Relaxed structures: I-42d CuPN2(100) on R-3m KNdTe2(0001)

1 cell of CuPN2(100) on 2 of KNdTe2(0001), with [010] along [11-20]; the film is strained by +3.8% and +3.3% in the plane and −3.8% along its normal. The learned potential PET-MAD placed the film on the substrate, for up to three pairs of terminations. DFT then relaxed up to 6 Å on each side of the interface, with the rest of the substrate held and the rest of the film rigid, and the same atoms of each slab alone.

The interface (16 Cu, 6 K, 32 N, 6 Nd, 16 P and 12 Te atoms), relaxed in r2SCAN+rVV10:
88
Lattice="-2.2978 3.9799 0 -6.8934 -3.9799 0 0 0 56" pbc="T T F"
K -4.619 -0.016 7.165
Te -6.917 -1.343 9.116
Te -4.573 2.665 9.092
Nd -6.913 1.313 10.929
Nd -2.281 1.332 10.924
Te -4.596 0 12.74
Te 0 0 12.74
K -6.893 -1.327 15.026
K -2.298 -1.327 15.026
Te -4.596 -2.653 17.312
Te -2.298 1.327 17.312
Nd -4.596 0 19.083
Nd 0 0 19.083
Te -6.893 -1.327 20.855
Te -2.298 -1.327 20.855
K -4.596 -2.653 23.141
K -2.298 1.327 23.141
Te -4.596 0 25.427
Te 0 0 25.427
Nd -6.898 -1.335 27.169
Nd -2.264 -1.298 27.211
Te -2.227 1.385 28.841
Te -7.041 1.235 29.113
K -4.413 0.141 30.796
Cu -5.116 -2.953 31.698
P -1.571 -0.593 32.069
N -3.793 1.907 32.658
N -4.881 -1.388 32.816
N -0.571 0.499 32.803
N -7.336 -0.378 33.279
Cu -5.464 2.131 33.53
Cu -2.394 1.148 33.635
P -5.943 -0.986 33.913
P -8.698 0.152 33.983
N -6.242 -2.389 34.84
N -5.383 0.255 34.927
N -2.383 2.908 34.975
N -2.733 -0.374 35.323
P -4.16 0.106 36.014
Cu -6.91 1.129 36.013
P -3.641 3.076 36.037
Cu -7.764 -1.932 36.074
N -3.904 1.594 36.762
N -4.668 -1.067 37.109
N -0.81 0.276 37.108
N -7.335 -0.395 37.481
P -5.916 -0.903 38.19
P -8.754 0.113 38.191
Cu -2.412 1.109 38.185
Cu -5.366 2.08 38.185
N -6.188 -2.384 38.904
N -5.406 0.275 39.25
N -2.37 2.913 39.25
N -2.74 -0.395 39.623
Cu -7.663 -1.9 40.326
P -4.159 0.113 40.332
Cu -7.008 1.109 40.327
P -3.618 3.077 40.331
N -3.89 1.596 41.045
N -4.668 -1.067 41.392
N -0.81 0.276 41.391
N -7.335 -0.395 41.764
P -5.916 -0.903 42.473
P -8.754 0.113 42.474
Cu -2.412 1.109 42.468
Cu -5.366 2.08 42.468
N -6.188 -2.384 43.187
N -5.406 0.275 43.533
N -2.37 2.913 43.533
N -2.724 -0.361 43.863
Cu -7.734 -1.984 44.633
P -4.127 0.149 44.611
Cu -6.967 1.169 44.577
P -3.619 3.088 44.65
N -3.941 1.617 45.32
N -4.597 -1.041 45.64
N -0.817 0.237 45.688
N -7.326 -0.388 45.817
P -5.946 -0.907 46.632
P -8.714 0.086 46.742
Cu -5.251 2.125 46.918
N -6.115 -2.374 47.321
N -5.714 0.222 47.775
Cu -2.727 1.328 47.831
N -2.144 3.081 47.939
N -3.13 -0.496 48.212
Cu -7.471 -1.72 48.522
P -4.42 0.181 48.842

The strained slab of I-42d CuPN2(100) alone (16 Cu, 32 N and 16 P atoms), relaxed in r2SCAN+rVV10:
64
Lattice="-2.2978 3.9799 0 -6.8934 -3.9799 0 0 0 30.24" pbc="T T F"
P -1.552 -0.671 6.704
Cu -3.741 -0.032 6.881
N -3.68 1.794 7.247
N -4.897 -1.378 7.474
N -0.676 0.412 7.551
N -7.363 -0.449 8.023
Cu -5.509 1.84 7.959
Cu -2.266 1.316 8.496
P -5.962 -0.986 8.575
P -8.683 0.142 8.643
N -6.202 -2.403 9.5
N -5.41 0.282 9.612
N -2.401 2.933 9.704
N -2.749 -0.338 10.043
Cu -7.762 -1.919 10.739
P -4.177 0.134 10.698
Cu -6.904 1.167 10.721
P -3.678 3.099 10.741
N -3.93 1.616 11.468
N -4.686 -1.042 11.799
N -0.828 0.3 11.799
N -7.353 -0.37 12.172
P -5.934 -0.878 12.881
P -8.772 0.137 12.882
Cu -2.43 1.133 12.876
Cu -5.383 2.104 12.875
N -6.205 -2.36 13.595
N -5.424 0.3 13.941
N -2.388 2.938 13.941
N -2.758 -0.37 14.314
Cu -7.681 -1.875 15.017
P -4.176 0.137 15.023
Cu -7.025 1.133 15.018
P -3.636 3.102 15.022
N -3.908 1.62 15.736
N -4.686 -1.042 16.082
N -0.828 0.3 16.082
N -7.353 -0.37 16.455
P -5.934 -0.878 17.164
P -8.772 0.137 17.164
Cu -2.43 1.133 17.159
Cu -5.383 2.104 17.158
N -6.205 -2.36 17.878
N -5.424 0.3 18.223
N -2.388 2.938 18.224
N -2.742 -0.337 18.554
Cu -7.752 -1.96 19.324
P -4.144 0.174 19.302
Cu -6.985 1.194 19.268
P -3.637 3.113 19.34
N -3.959 1.641 20.011
N -4.615 -1.017 20.331
N -0.835 0.262 20.379
N -7.344 -0.363 20.507
P -5.963 -0.882 21.323
P -8.732 0.11 21.432
Cu -5.269 2.149 21.609
N -6.133 -2.35 22.012
N -5.732 0.246 22.466
Cu -2.744 1.352 22.522
N -2.162 3.105 22.63
N -3.148 -0.472 22.903
Cu -7.488 -1.696 23.213
P -4.438 0.206 23.532
